Relaxed surfaces of CdMg2Te3 (P42/mmc)

Miller indices refer to the conventional cell with roughly a = 8.0 Å, c = 8.0 Å. A slab's termination, or an adsorbate's site, needn't be the most stable one. Unless it was free, the lattice is the bulk crystal's, which may come from another functional.

A (111) slab (6 Cd, 12 Mg and 18 Te atoms), relaxed in r2SCAN+rVV10:
36
Lattice="11.2274 0 0 5.6137 9.7858 0 0 0 25.9025" pbc="T T F"
Te 4.027 1.004 7.061
Te 10.06 5.74 7.076
Te 5.612 7.965 7.159
Mg 1.517 0.342 7.824
Mg 7.432 6.078 7.782
Cd 10.666 8.298 7.75
Cd 5.437 1.765 9.385
Mg 9.986 4.196 9.423
Mg 15.437 8.871 9.4
Te 11.115 1.596 9.641
Te 7.177 4.062 9.616
Te 12.609 9.144 9.59
Te 4.139 2.555 11.771
Te 11.269 5.02 11.767
Te 15.416 7.368 11.756
Mg 12.622 7.477 11.847
Mg 12.562 2.543 11.857
Cd 5.667 4.941 11.86
Mg 4.279 0.927 14.046
Cd 5.561 8.315 14.043
Te 1.475 0.914 14.132
Mg 9.833 5.779 14.055
Te 7.039 5.888 14.147
Te 11.185 8.236 14.135
Te 5.727 1.874 16.262
Te 9.846 4.111 16.313
Te 15.277 9.193 16.287
Cd 11.404 1.705 16.518
Mg 7.018 4.385 16.502
Mg 12.469 9.06 16.48
Mg 4.097 3.128 18.078
Mg 15.023 7.177 18.121
Cd 11.789 4.958 18.152
Te 5.615 5.29 18.744
Te 1.586 2.465 18.842
Te 12.394 7.515 18.827

A (112) slab (8 Cd, 16 Mg and 24 Te atoms), relaxed in r2SCAN+rVV10:
48
Lattice="11.2274 0 0 0 13.795 0 0 0 25.8132" pbc="T T F"
Te 10.064 3.504 7.055
Te 6.777 10.402 7.055
Te 5.618 5.714 7.82
Te 11.223 12.611 7.82
Mg 7.464 3.757 7.895
Mg 9.377 10.654 7.895
Cd 10.868 5.556 8.59
Cd 5.973 12.454 8.59
Mg 10.037 1.188 8.725
Mg 6.804 8.085 8.725
Te 7.214 1.192 8.959
Te 9.627 8.089 8.959
Mg 4.349 5.802 10.278
Mg 1.265 12.7 10.278
Te 1.483 5.901 10.616
Te 4.131 12.798 10.616
Te 0.072 1.269 11.246
Te 5.542 8.167 11.246
Cd 5.685 1.254 11.351
Cd 11.157 8.152 11.351
Te 4.212 3.577 11.981
Te 1.402 10.474 11.981
Mg 1.412 3.549 12.177
Mg 4.202 10.446 12.177
Mg 9.816 1.286 13.636
Mg 7.025 8.183 13.636
Te 7.015 1.258 13.832
Te 9.826 8.155 13.832
Cd 5.543 3.58 14.462
Cd 0.071 10.478 14.462
Te 11.156 3.565 14.567
Te 5.686 10.462 14.567
Te 7.096 5.831 15.198
Te 9.745 12.729 15.198
Mg 9.963 5.929 15.535
Mg 6.878 12.827 15.535
Te 4.014 3.642 16.854
Te 1.6 10.54 16.854
Mg 1.191 3.646 17.088
Mg 4.423 10.544 17.088
Cd 5.254 6.176 17.223
Cd 0.36 13.073 17.223
Mg 3.763 1.077 17.918
Mg 1.85 7.975 17.918
Te 0.004 6.018 17.993
Te 5.61 12.916 17.993
Te 1.164 1.33 18.759
Te 4.45 8.228 18.759

A (101) slab (4 Cd, 8 Mg and 12 Te atoms), relaxed in r2SCAN+rVV10:
24
Lattice="7.939 0 0 0 11.2816 0 0 0 22.8701" pbc="T T F"
Te 0 4.279 6.881
Te 3.969 1.396 6.976
Cd 0 6.724 7.951
Mg 3.969 10.208 7.961
Mg 2.01 2.886 8.348
Mg 5.929 2.886 8.348
Te 1.99 8.503 8.883
Te 5.949 8.503 8.883
Te 0 1.479 9.796
Te 3.969 4.363 9.813
Mg 3.969 7.11 10.278
Cd 0 9.972 10.268
Cd 0 1.526 12.602
Mg 3.969 4.388 12.592
Te 3.969 7.135 13.057
Te 0 10.019 13.074
Te 1.99 2.995 13.987
Te 5.949 2.995 13.987
Mg 2.01 8.612 14.522
Mg 5.929 8.612 14.522
Mg 3.969 1.29 14.909
Cd 0 4.774 14.919
Te 3.969 10.102 15.894
Te 0 7.219 15.989

A (211) slab (8 Cd, 16 Mg and 24 Te atoms), relaxed in r2SCAN+rVV10:
48
Lattice="11.2816 0 0 -0.1082 13.7946 0 0 0 25.7609" pbc="T T F"
Te 10.094 8.131 7.087
Te 6.843 1.225 7.192
Te 0.031 3.348 7.728
Te 5.489 10.309 7.76
Cd 7.47 8.474 7.873
Mg 9.45 1.399 7.953
Mg 6.027 3.35 8.603
Mg 10.864 10.195 8.618
Cd 10.064 5.729 8.68
Mg 6.753 12.644 8.728
Te 7.201 5.817 8.975
Te 9.592 12.616 9.025
Cd 1.281 3.344 10.235
Mg 4.282 10.254 10.279
Te 4.18 3.529 10.59
Te 1.426 10.37 10.607
Te 0.06 5.727 11.241
Te 5.495 12.598 11.234
Mg 5.703 5.743 11.346
Mg -0.097 12.586 11.35
Te 1.417 1.105 11.968
Te 4.241 8.025 11.974
Cd 4.257 1.138 12.134
Mg 1.439 7.993 12.144
Mg 9.843 5.714 13.617
Cd 7.025 12.569 13.627
Te 7.041 5.682 13.787
Te 9.865 12.602 13.793
Mg 0.097 1.121 14.411
Mg 5.579 7.964 14.415
Te 5.786 1.109 14.527
Te -0.06 7.98 14.52
Te 9.855 3.337 15.154
Te 7.102 10.178 15.17
Mg 6.999 3.453 15.482
Cd 10 10.363 15.526
Te 1.69 1.09 16.736
Te 4.081 7.89 16.786
Mg 4.529 1.063 17.033
Mg 0.417 3.512 17.143
Cd 1.217 7.978 17.081
Mg 5.254 10.357 17.158
Mg 1.832 12.308 17.808
Cd 3.811 5.233 17.888
Te 5.793 3.398 18.001
Te -0.031 10.358 18.032
Te 4.438 12.482 18.569
Te 1.188 5.576 18.674

A (212) slab (8 Cd, 16 Mg and 24 Te atoms), relaxed in r2SCAN+rVV10 with the first 16 atoms held:
48
Lattice="11.2816 0 0 -5.5867 16.85 0 0 0 25.0102" pbc="T T F"
Mg -1.328 6.096 11.163
Te 1.478 6.101 11.176
Mg -4.15 14.531 11.19
Te 4.325 14.526 11.176
Te -2.739 8.421 11.849
Mg 2.902 8.424 11.848
Te 4.282 2.366 12.521
Cd 7.119 2.36 12.505
Cd -1.316 10.785 12.505
Te 1.521 10.78 12.489
Mg 2.902 4.722 13.163
Te 8.542 4.725 13.162
Te 4.325 7.045 13.834
Mg 7.131 7.05 13.848
Te -4.109 15.47 13.834
Mg 4.367 15.465 13.82
Te 9.997 0.267 7.045
Te 2.935 3.076 7.709
Cd 1.228 0.901 7.791
Te 1.484 13.426 8.324
Mg 8.993 2.425 8.389
Te -1.589 5.028 8.551
Mg 1.068 4.641 8.887
Mg -1.004 13.872 9.15
Mg 2.927 15.713 9.053
Te -2.682 16.044 9.337
Te 4.192 9.719 9.653
Cd 4.248 1.687 9.791
Te 7.085 1.187 9.901
Cd 6.731 9.994 10.421
Mg 2.922 12.161 10.395
Te -2.765 12.205 10.508
Te 8.568 0.94 14.502
Mg 2.881 0.985 14.615
Cd -0.928 3.151 14.589
Te -1.282 11.958 15.109
Cd 1.555 11.458 15.219
Te 1.611 3.426 15.357
Te 2.898 13.952 15.673
Mg 1.221 16.123 15.861
Mg -2.711 14.282 15.958
Mg 4.735 8.504 16.123
Te 7.392 8.118 16.459
Mg -3.19 10.72 16.621
Te -1.267 16.57 16.686
Cd 4.575 12.245 17.22
Te 2.868 10.07 17.302
Te -4.194 12.879 17.965

A (110) slab (4 Cd, 8 Mg and 12 Te atoms), relaxed in r2SCAN+rVV10:
24
Lattice="8.0155 0 0 0 11.2274 0 0 0 22.8336" pbc="T T F"
Te 0 4.123 6.895
Te 4.008 7.104 6.895
Mg 0 1.695 8.01
Mg 4.008 9.532 8.01
Cd 2.004 5.614 8.286
Cd 6.012 5.614 8.286
Te 2.004 0 8.907
Te 6.012 0 8.907
Te 4.008 4.173 9.809
Te 0 7.054 9.809
Mg 4.008 1.431 10.254
Mg 0 9.797 10.254
Mg 4.008 4.183 12.58
Mg 0 7.044 12.58
Te 4.008 1.44 13.025
Te 0 9.787 13.025
Te 2.004 5.614 13.927
Te 6.012 5.614 13.927
Cd 2.004 0 14.547
Cd 6.012 0 14.547
Mg 0 3.919 14.824
Mg 4.008 7.309 14.824
Te 0 1.491 15.939
Te 4.008 9.737 15.939

A (221) slab (8 Cd, 16 Mg and 24 Te atoms), relaxed in r2SCAN+rVV10 with the first 20 atoms held:
48
Lattice="11.2274 0 0 5.6137 16.9854 0 0 0 25.0077" pbc="T T F"
Cd 5.614 3.818 10.517
Te 11.227 3.818 10.517
Te 7.034 1.458 11.195
Mg 9.839 1.468 11.166
Te 4.194 9.962 11.164
Mg 12.616 9.951 11.193
Cd 5.614 7.601 11.842
Te 11.227 7.601 11.842
Te 4.194 5.24 12.519
Mg 12.616 5.251 12.49
Te 7.034 13.744 12.488
Mg 9.839 13.734 12.518
Cd 5.614 11.383 13.166
Te 11.227 11.383 13.166
Mg 7.003 0.531 13.842
Te 9.807 0.541 13.813
Te 7.034 9.023 13.844
Mg 9.839 9.033 13.815
Cd 5.614 15.166 14.491
Te 11.227 15.166 14.491
Te 12.826 15.772 7.096
Te 5.646 13.031 7.8
Mg 15.344 15.28 7.899
Te 4.225 2.591 8.308
Cd 11.846 13.551 8.422
Te 12.369 10.885 8.51
Mg 3.795 11.38 8.856
Cd 5.63 0.237 9.011
Mg 1.763 2.128 9.194
Te 5.77 16.896 9.415
Te 6.96 6.243 9.7
Mg 7.063 14.395 9.79
Te 9.853 14.834 9.922
Mg 9.492 5.99 10.449
Mg 12.963 12.995 14.558
Te 1.374 4.15 15.085
Mg 4.165 4.59 15.218
Te 4.267 12.742 15.308
Te 5.457 2.089 15.593
Mg 9.464 16.856 15.813
Cd 11.211 1.762 15.997
Mg 7.432 7.605 16.152
Te 10.086 8.099 16.497
Cd 10.608 5.433 16.586
Te 7.002 16.394 16.7
Mg 7.11 3.704 17.109
Te 5.581 5.954 17.208
Te 9.629 3.212 17.912
